Relaxed structures: P3m1 CuScS2(11-20) on P4/nmm LaCuOS(001)

2 cells of CuScS2(11-20) on 5 of LaCuOS(001), with [1-10-1] along [120]; the film is strained by +4.8% and −2.8% in the plane and −0.4% along its normal. The learned potential PET-MAD placed the film on the substrate, for up to three pairs of terminations. DFT then relaxed up to 6 Å on each side of the interface, with the rest of the substrate held and the rest of the film rigid, and the same atoms of each slab alone.

The strained slab of P3m1 CuScS2(11-20) alone (24 Cu, 48 S and 24 Sc atoms), relaxed in r2SCAN+rVV10:
96
Lattice="3.9645 7.929 0 -7.929 3.9645 0 0 0 33.6" pbc="T T F"
S 0.009 1.163 6.537
S -4.836 3.152 6.537
S 1.111 5.134 6.537
S -1.973 7.11 6.538
Sc -3.398 5.156 6.909
Sc 2.549 7.139 6.909
Cu -0.034 3.302 7.171
Cu -2.017 9.249 7.172
Sc -6.398 4.208 8.32
Sc -0.451 6.19 8.32
Cu -3.657 2.434 8.36
Cu -5.639 8.381 8.36
S -1.858 3.972 8.458
S -4.859 6.23 8.521
S 1.088 8.212 8.521
S -3.84 9.918 8.458
S 0.146 1.225 10.314
S -4.859 3.027 10.316
Cu -0.571 3.38 10.33
S 1.087 5.009 10.316
S -1.836 7.172 10.314
Cu -2.553 9.327 10.33
Sc -3.381 5.178 10.382
Sc 2.566 7.161 10.382
Cu -3.579 2.417 12.163
S -1.878 4.002 12.163
Sc -6.359 4.199 12.163
S -4.824 6.2 12.161
Sc -0.413 6.181 12.163
S 1.122 8.182 12.161
Cu -5.562 8.364 12.163
S -3.86 9.949 12.163
S 0.131 1.244 14.015
S -4.851 3.011 14.018
Cu -0.606 3.408 14.017
S 1.096 4.993 14.018
Sc -3.386 5.19 14.017
S -1.851 7.191 14.015
Sc 2.561 7.172 14.017
Cu -2.588 9.355 14.017
Cu -3.579 2.417 15.872
S -1.878 4.002 15.872
Sc -6.359 4.199 15.871
S -4.824 6.2 15.87
Sc -0.413 6.181 15.871
S 1.122 8.182 15.87
Cu -5.562 8.364 15.872
S -3.86 9.949 15.872
S 0.131 1.244 17.724
S -4.851 3.011 17.726
Cu -0.606 3.408 17.726
S 1.096 4.993 17.726
Sc -3.386 5.19 17.726
S -1.851 7.191 17.724
Sc 2.561 7.172 17.726
Cu -2.588 9.355 17.726
Cu -3.579 2.417 19.58
S -1.878 4.002 19.581
Sc -6.359 4.199 19.58
S -4.824 6.2 19.578
Sc -0.413 6.181 19.58
S 1.122 8.182 19.578
Cu -5.562 8.364 19.58
S -3.86 9.949 19.581
S 0.131 1.244 21.433
S -4.851 3.011 21.435
Cu -0.606 3.408 21.435
S 1.096 4.993 21.435
Sc -3.386 5.19 21.434
S -1.851 7.191 21.433
Sc 2.561 7.172 21.434
Cu -2.588 9.355 21.435
Sc -6.365 4.197 23.221
Sc -0.418 6.179 23.221
Cu -3.543 2.384 23.273
S -1.89 4.019 23.272
S -4.809 6.176 23.285
S 1.138 8.158 23.285
Cu -5.525 8.33 23.273
S -3.873 9.966 23.272
S 0.086 1.276 25.068
S -4.833 2.981 25.144
S 1.114 4.963 25.144
S -1.896 7.223 25.068
Cu -0.69 3.431 25.219
Cu -2.672 9.378 25.219
Sc -3.421 5.2 25.296
Sc 2.526 7.182 25.296
Cu -3.02 2.292 26.421
Cu -5.002 8.238 26.421
Sc -6.377 4.184 26.69
Sc -0.43 6.166 26.69
S -1.858 4.144 27.057
S -4.937 6.108 27.085
S 1.01 8.091 27.085
S -3.84 10.09 27.057
